Relaxed structures: Ccce AuSn4(001) on P4/nmm InBi(001)

3 cells of AuSn4(001) on 5 of InBi(001), with [110] along [110]; the film is strained by +3.3% and −0.8% in the plane and −1.1% along its normal. The learned potential PET-MAD placed the film on the substrate, for up to three pairs of terminations. DFT then relaxed up to 6 Å on each side of the interface, with the rest of the substrate held and the rest of the film rigid, and the same atoms of each slab alone.

The strained slab of Ccce AuSn4(001) alone (12 Au and 48 Sn atoms), relaxed in r2SCAN+rVV10:
60
Lattice="4.8673 4.8673 0 -14.602 9.7347 0 0 0 25.6" pbc="T T F"
Sn -6.34 5.376 6.972
Sn -6.076 10.109 6.973
Sn -3.8 3.615 7.103
Sn -8.611 11.876 7.121
Sn -0.713 3.886 7.293
Sn -11.7 11.608 7.273
Au -6.197 7.743 8.338
Au 0.275 6.175 8.381
Au -12.665 9.32 8.38
Sn -0.104 1.472 9.04
Sn 2.32 4.289 9.025
Sn -10.648 7.433 8.994
Sn -1.738 8.063 9.011
Sn -4.103 5.931 9.129
Sn -8.286 9.563 9.151
Sn -4.954 9.337 10.249
Sn -3.333 2.875 10.301
Sn -7.421 6.161 10.266
Sn -11.427 10.954 10.337
Sn -9.032 12.636 10.324
Sn -0.938 4.557 10.359
Au 1.124 2.89 11.307
Au -5.398 4.497 11.345
Au -6.952 11.021 11.345
Sn 0.188 0.323 12.345
Sn 2.064 5.462 12.337
Sn -1.434 6.813 12.345
Sn -4.426 7.085 12.337
Sn -7.924 8.435 12.345
Sn -10.916 8.707 12.337
Sn -0.624 3.569 13.478
Sn -3.617 3.841 13.477
Sn -7.114 5.192 13.478
Sn -5.24 10.331 13.477
Sn -8.736 11.681 13.478
Sn -11.73 11.953 13.477
Au 0.316 6.136 14.482
Au -6.174 7.759 14.482
Au -12.664 9.381 14.482
Sn -0.111 1.298 15.51
Sn 2.359 4.476 15.499
Sn -4.131 6.098 15.499
Sn -10.621 7.72 15.499
Sn -1.734 7.787 15.51
Sn -8.223 9.41 15.51
Sn -3.322 2.69 16.752
Sn -0.925 4.717 16.753
Sn -7.415 6.339 16.753
Sn -4.945 9.18 16.752
Sn -11.435 10.802 16.752
Sn -9.037 12.829 16.753
Au 1.121 2.891 17.452
Au -5.369 4.514 17.452
Au -6.991 11.004 17.452
Sn 0.336 0.541 18.641
Sn 1.94 5.241 18.617
Sn -4.55 6.863 18.617
Sn -1.287 7.031 18.641
Sn -11.04 8.486 18.617
Sn -7.777 8.654 18.641
